Relaxed structures: R-3m PtTe(0001) on Pbcn W2C(101)

6 cells of PtTe(0001) on 2 of W2C(101), with [10-10] along [10-1]; the film is strained by +2.2% and +2.1% in the plane and −2.4% along its normal. The learned potential PET-MAD placed the film on the substrate, for up to three pairs of terminations. DFT then relaxed up to 6 Å on each side of the interface, with the rest of the substrate held and the rest of the film rigid, and the same atoms of each slab alone.

The interface (28 C, 24 Pt, 24 Te and 56 W atoms), relaxed in r2SCAN+rVV10:
132
Lattice="0 7.0081 0 -12.126 0 0 0 0 38.4" pbc="T T F"
C -9.976 1.391 7.356
C -3.913 1.391 7.356
C -11.453 4.933 7.508
C -5.389 4.933 7.508
W -11.318 2.894 7.571
W -5.255 2.894 7.571
W -11.368 6.919 7.909
W -5.305 6.919 7.909
W -8.529 0.171 8.063
W -2.466 0.171 8.063
W -9.796 4.923 8.966
W -3.732 4.923 8.966
W -6.819 4.829 9.096
W -0.755 4.829 9.096
C -8.334 3.446 9.166
C -2.271 3.446 9.166
C -6.81 6.939 9.296
C -0.747 6.939 9.296
W -9.818 2.037 9.511
W -3.755 2.037 9.511
W -6.808 2.058 9.479
W -0.745 2.058 9.479
W -8.329 6.783 10.726
W -2.266 6.783 10.726
W -11.357 6.781 10.774
W -5.294 6.781 10.774
C -11.379 1.851 11.006
C -5.316 1.851 11.006
C -9.837 5.332 11.015
C -3.774 5.332 11.015
W -11.393 3.931 11.279
W -8.351 3.883 11.346
W -5.33 3.931 11.279
W -2.288 3.883 11.346
W -9.839 1.732 12.464
W -6.808 1.69 12.512
W -3.776 1.732 12.464
W -0.745 1.69 12.512
C -8.36 0.271 12.771
C -2.297 0.271 12.771
C -6.797 3.775 12.771
C -0.734 3.775 12.771
W -6.808 5.861 13.03
W -0.745 5.861 13.03
W -9.839 5.818 13.078
W -3.776 5.818 13.078
W -11.369 3.584 14.233
W -8.328 3.634 14.236
W -2.297 3.636 14.165
W -5.329 3.596 14.257
C -9.811 2.164 14.507
C -3.783 2.165 14.493
C -11.367 5.682 14.518
C -5.347 5.695 14.53
W -2.286 0.724 14.841
W -11.365 0.765 14.804
W -5.342 0.777 14.83
W -8.299 0.726 14.86
W -0.732 5.531 15.965
W -9.815 5.573 15.966
W -3.791 5.573 15.965
W -6.776 5.513 16.07
C -2.279 4.129 16.182
C -0.76 0.602 16.288
C -8.321 4.086 16.3
C -6.815 0.595 16.398
W -3.766 2.663 16.53
W -0.716 2.707 16.463
W -9.819 2.614 16.554
W -6.699 2.712 16.59
W -11.304 0.455 17.649
W -8.475 0.443 17.711
W -5.199 0.436 17.739
W -2.339 0.421 17.685
C -11.505 2.518 17.996
W -11.443 4.601 18.067
C -9.857 5.966 18.14
C -3.776 5.954 18.141
C -5.224 2.472 18.168
W -5.302 4.518 18.162
W -2.312 4.535 18.204
W -8.507 4.416 18.317
W -3.36 2.286 19.167
W -10.025 2.463 19.311
Te -0.892 0.775 20.174
Te -8.488 0.662 20.491
Te -6.864 4.245 20.546
Te -5.038 0.716 20.682
Te -11.034 4.601 20.783
Te -2.776 4.471 20.889
Pt -10.926 2.122 21.784
Pt -2.895 2.044 21.864
Pt -8.888 5.558 21.912
Pt -6.866 2.041 21.982
Pt -4.893 5.52 21.988
Pt -0.86 5.724 22.02
Pt -8.947 3.239 23.298
Pt -0.85 3.278 23.28
Pt -10.902 6.839 23.283
Pt -4.862 3.202 23.391
Pt -6.904 6.702 23.38
Pt -2.911 6.791 23.381
Te -0.833 0.944 24.417
Te -8.906 0.927 24.522
Te -6.913 4.34 24.506
Te -10.959 4.461 24.515
Te -4.921 0.881 24.616
Te -2.84 4.412 24.596
Te -10.943 2.152 27.228
Te -6.901 2.152 27.228
Te -2.859 2.152 27.228
Te -8.922 5.656 27.228
Te -4.88 5.656 27.228
Te -0.838 5.656 27.228
Pt -8.923 3.319 28.428
Pt -4.881 3.319 28.428
Pt -0.839 3.319 28.428
Pt -10.944 6.823 28.428
Pt -6.902 6.823 28.428
Pt -2.86 6.823 28.428
Pt -8.924 0.983 29.886
Pt -4.882 0.983 29.886
Pt -0.84 0.983 29.886
Pt -10.945 4.487 29.886
Pt -6.903 4.487 29.886
Pt -2.861 4.487 29.886
Te -10.945 2.152 31.054
Te -6.904 2.152 31.054
Te -2.862 2.152 31.054
Te -8.925 5.656 31.054
Te -4.883 5.656 31.054
Te -0.841 5.656 31.054

The strained slab of R-3m PtTe(0001) alone (24 Pt and 24 Te atoms), relaxed in r2SCAN+rVV10:
48
Lattice="0 7.0081 0 -12.126 0 0 0 0 24" pbc="T T F"
Te -8.964 0.865 6.875
Te -4.922 0.865 6.875
Te -0.88 0.865 6.875
Te -10.985 4.369 6.875
Te -6.943 4.369 6.875
Te -2.901 4.369 6.875
Pt -10.985 2.036 8.064
Pt -6.942 2.036 8.064
Pt -2.901 2.036 8.064
Pt -8.963 5.54 8.064
Pt -4.921 5.54 8.064
Pt -0.879 5.54 8.064
Pt -8.963 3.178 9.507
Pt -4.921 3.178 9.507
Pt -0.879 3.178 9.507
Pt -10.985 6.683 9.507
Pt -6.942 6.683 9.507
Pt -2.9 6.683 9.507
Te -8.963 0.833 10.732
Te -4.921 0.833 10.732
Te -0.879 0.833 10.732
Te -10.985 4.338 10.732
Te -6.942 4.338 10.732
Te -2.901 4.338 10.732
Te -10.983 2.064 13.35
Te -6.941 2.064 13.35
Te -2.899 2.064 13.35
Te -8.962 5.568 13.35
Te -4.92 5.568 13.35
Te -0.878 5.568 13.35
Pt -8.962 3.231 14.55
Pt -4.92 3.231 14.55
Pt -0.878 3.231 14.55
Pt -10.983 6.735 14.55
Pt -6.941 6.735 14.55
Pt -2.899 6.735 14.55
Pt -8.964 0.894 16.008
Pt -4.922 0.894 16.008
Pt -0.88 0.894 16.008
Pt -10.985 4.399 16.008
Pt -6.943 4.399 16.008
Pt -2.901 4.399 16.008
Te -10.985 2.064 17.177
Te -6.943 2.064 17.177
Te -2.901 2.064 17.177
Te -8.964 5.568 17.177
Te -4.922 5.568 17.177
Te -0.88 5.568 17.177

The interface (28 C, 24 Pt, 24 Te and 56 W atoms), relaxed in r2SCAN+rVV10:
132
Lattice="0 7.0081 0 -12.126 0 0 0 0 38.4" pbc="T T F"
C -9.973 1.504 7.453
C -3.91 1.504 7.453
W -8.326 2.775 7.601
W -2.263 2.775 7.601
W -11.466 2.984 7.681
W -5.403 2.984 7.681
C -11.417 5.002 7.675
C -5.354 5.002 7.675
W -11.27 6.998 8.112
W -5.207 6.998 8.112
W -8.492 0.186 8.228
W -2.429 0.186 8.228
W -9.813 4.924 9.098
W -3.751 4.924 9.098
W -6.813 4.869 9.238
W -0.75 4.869 9.238
C -8.355 3.426 9.493
C -2.292 3.426 9.493
C -6.799 6.933 9.473
C -0.736 6.933 9.473
W -6.773 2.012 9.727
W -0.71 2.012 9.727
W -9.878 1.967 9.774
W -3.815 1.967 9.774
W -8.348 6.793 10.928
W -2.285 6.793 10.928
W -11.366 6.766 10.967
W -5.303 6.766 10.967
C -9.831 5.332 11.194
C -3.768 5.332 11.194
C -11.383 1.848 11.258
C -5.32 1.848 11.258
W -11.38 3.945 11.484
W -8.341 3.887 11.531
W -5.317 3.945 11.484
W -2.277 3.887 11.531
W -9.839 1.732 12.67
W -6.808 1.69 12.718
W -3.776 1.732 12.67
W -0.745 1.69 12.718
C -8.36 0.271 12.977
C -2.297 0.271 12.977
C -6.797 3.775 12.977
C -0.734 3.775 12.977
W -6.808 5.861 13.236
W -0.745 5.861 13.236
W -9.839 5.818 13.284
W -3.776 5.818 13.284
W -8.357 3.646 14.402
W -5.314 3.573 14.434
W -2.279 3.635 14.444
W -11.386 3.584 14.451
C -11.392 5.685 14.722
C -5.306 5.674 14.699
C -9.838 2.181 14.775
C -3.74 2.174 14.776
W -8.331 0.731 15.03
W -2.247 0.702 15.038
W -11.399 0.766 14.994
W -5.301 0.759 14.972
W -6.799 5.519 16.135
W -3.75 5.558 16.129
W -9.843 5.561 16.166
W -0.687 5.497 16.278
C -8.335 4.111 16.439
C -6.779 0.573 16.469
C -0.712 0.564 16.546
C -2.248 4.091 16.498
W -6.782 2.661 16.663
W -9.76 2.605 16.843
W -0.693 2.658 16.754
W -3.687 2.558 16.85
W -8.404 0.397 17.777
W -2.372 0.358 17.824
W -11.259 0.487 17.925
W -5.262 0.473 17.859
C -5.35 2.433 18.206
W -5.311 4.425 18.159
C -11.351 2.493 18.28
C -9.867 5.995 18.34
C -3.895 5.972 18.278
W -11.347 4.477 18.404
W -8.305 4.698 18.377
W -2.334 4.671 18.46
Te -6.997 0.318 20.218
Te -2.846 0.515 20.582
Te -0.928 3.822 20.609
Te -11.135 0.387 20.686
Te -9.054 3.762 20.741
Te -4.964 3.923 20.758
Pt -4.977 1.552 21.746
Pt -7.042 5.107 21.725
Pt -2.912 5.143 21.725
Pt -9.022 1.454 21.8
Pt -11.051 5.04 21.79
Pt -0.92 1.578 21.922
Pt -7.005 2.745 23.169
Pt -2.982 2.767 23.235
Pt -9.048 6.194 23.223
Pt -4.968 6.238 23.153
Pt -11.002 2.706 23.298
Pt -0.923 6.237 23.252
Te -6.996 0.395 24.327
Te -2.979 0.389 24.424
Te -0.929 3.874 24.426
Te -11.028 0.355 24.508
Te -8.981 3.881 24.51
Te -5.011 3.902 24.477
Te -9.011 1.644 27.075
Te -4.97 1.644 27.075
Te -0.927 1.644 27.075
Te -11.033 5.148 27.075
Te -6.99 5.148 27.075
Te -2.949 5.148 27.075
Pt -11.033 2.811 28.275
Pt -6.991 2.811 28.275
Pt -2.949 2.811 28.275
Pt -9.012 6.315 28.275
Pt -4.97 6.315 28.275
Pt -0.928 6.315 28.275
Pt -11.035 0.475 29.733
Pt -6.992 0.475 29.733
Pt -2.95 0.475 29.733
Pt -9.014 3.979 29.733
Pt -4.971 3.979 29.733
Pt -0.929 3.979 29.733
Te -9.014 1.644 30.902
Te -4.972 1.644 30.902
Te -0.93 1.644 30.902
Te -11.035 5.148 30.902
Te -6.993 5.148 30.902
Te -2.951 5.148 30.902

The interface (28 C, 24 Pt, 24 Te and 56 W atoms), relaxed in r2SCAN+rVV10:
132
Lattice="0 7.0081 0 -12.126 0 0 0 0 38.4" pbc="T T F"
W -9.562 5.11 7.154
W -3.498 5.11 7.154
C -9.894 1.536 7.946
C -3.831 1.536 7.946
W -8.386 2.931 7.958
W -2.323 2.931 7.958
C -11.403 5.04 7.992
C -5.34 5.04 7.992
W -11.444 2.938 8.058
W -5.381 2.938 8.058
W -8.504 0.082 8.536
W -2.441 0.082 8.536
W -11.252 0.052 8.553
W -5.189 0.052 8.553
W -9.836 4.843 9.645
W -6.738 4.824 9.582
W -3.773 4.843 9.645
W -0.675 4.824 9.582
C -8.308 3.395 9.925
C -2.245 3.395 9.925
C -6.834 6.902 9.857
C -0.771 6.902 9.857
W -6.752 1.988 10.137
W -0.689 1.988 10.137
W -9.843 1.952 10.226
W -3.78 1.952 10.226
W -8.347 6.801 11.34
W -2.284 6.801 11.34
W -11.386 6.759 11.373
W -5.323 6.759 11.373
C -11.384 1.841 11.675
C -5.32 1.841 11.675
C -9.828 5.354 11.691
C -3.765 5.354 11.691
W -11.38 3.939 11.921
W -5.317 3.939 11.921
W -8.333 3.882 11.964
W -2.27 3.882 11.964
W -9.839 1.732 13.102
W -6.808 1.69 13.15
W -3.776 1.732 13.102
W -0.745 1.69 13.15
C -8.36 0.271 13.409
C -2.297 0.271 13.409
C -6.797 3.775 13.409
C -0.734 3.775 13.409
W -9.854 5.826 13.723
W -3.786 5.812 13.736
W -6.812 5.86 13.699
W -0.747 5.858 13.683
W -8.362 3.633 14.843
W -2.329 3.651 14.821
W -11.402 3.596 14.901
W -5.348 3.589 14.91
C -9.832 2.176 15.173
C -3.792 2.178 15.197
C -11.381 5.676 15.181
C -5.329 5.683 15.198
W -11.386 0.761 15.429
W -5.35 0.777 15.427
W -8.311 0.722 15.454
W -2.269 0.739 15.457
W -9.759 5.521 16.607
W -0.809 5.505 16.61
W -6.79 5.475 16.691
W -3.76 5.525 16.653
C -6.831 0.575 16.949
C -0.78 0.58 16.936
C -8.317 4.078 16.986
C -2.283 4.094 16.971
W -6.769 2.707 17.135
W -0.757 2.698 17.054
W -9.765 2.596 17.208
W -3.708 2.629 17.229
W -8.499 0.412 18.239
W -2.442 0.43 18.226
W -11.383 0.565 18.296
W -5.306 0.556 18.321
W -11.307 4.577 18.513
C -11.437 2.57 18.572
C -5.336 2.585 18.653
C -9.934 6.076 18.672
C -3.8 6.085 18.73
W -5.227 4.593 18.862
Te -1.027 0.535 20.656
Te -7.201 4.133 20.841
Te -3.074 4.061 20.77
Te -9.012 0.686 20.93
Te -5.203 0.659 21.027
Te -11.113 4.172 21.145
Pt -3.074 1.795 22.024
Pt -5.103 5.253 21.961
Pt -11.156 1.765 22.076
Pt -1.111 5.318 22.059
Pt -7.119 1.894 22.204
Pt -9.097 5.373 22.186
Pt -5.032 2.982 23.525
Pt -1.057 2.962 23.48
Pt -11.185 6.453 23.534
Pt -7.048 6.488 23.541
Pt -3.129 6.46 23.463
Pt -9.181 2.974 23.591
Te -9.141 0.593 24.734
Te -1.098 0.624 24.658
Te -7.086 4.111 24.701
Te -3.028 4.149 24.723
Te -5.056 0.652 24.782
Te -11.208 4.112 24.822
Te -11.168 1.886 27.375
Te -7.126 1.886 27.375
Te -3.083 1.886 27.375
Te -9.146 5.39 27.375
Te -5.105 5.39 27.375
Te -1.062 5.39 27.375
Pt -9.147 3.053 28.576
Pt -5.105 3.053 28.576
Pt -1.063 3.053 28.576
Pt -11.168 6.557 28.576
Pt -7.126 6.557 28.576
Pt -3.084 6.557 28.576
Pt -9.149 0.717 30.033
Pt -5.106 0.717 30.033
Pt -1.065 0.717 30.033
Pt -11.17 4.221 30.033
Pt -7.128 4.221 30.033
Pt -3.086 4.221 30.033
Te -11.17 1.886 31.202
Te -7.128 1.886 31.202
Te -3.086 1.886 31.202
Te -9.149 5.39 31.202
Te -5.107 5.39 31.202
Te -1.065 5.39 31.202
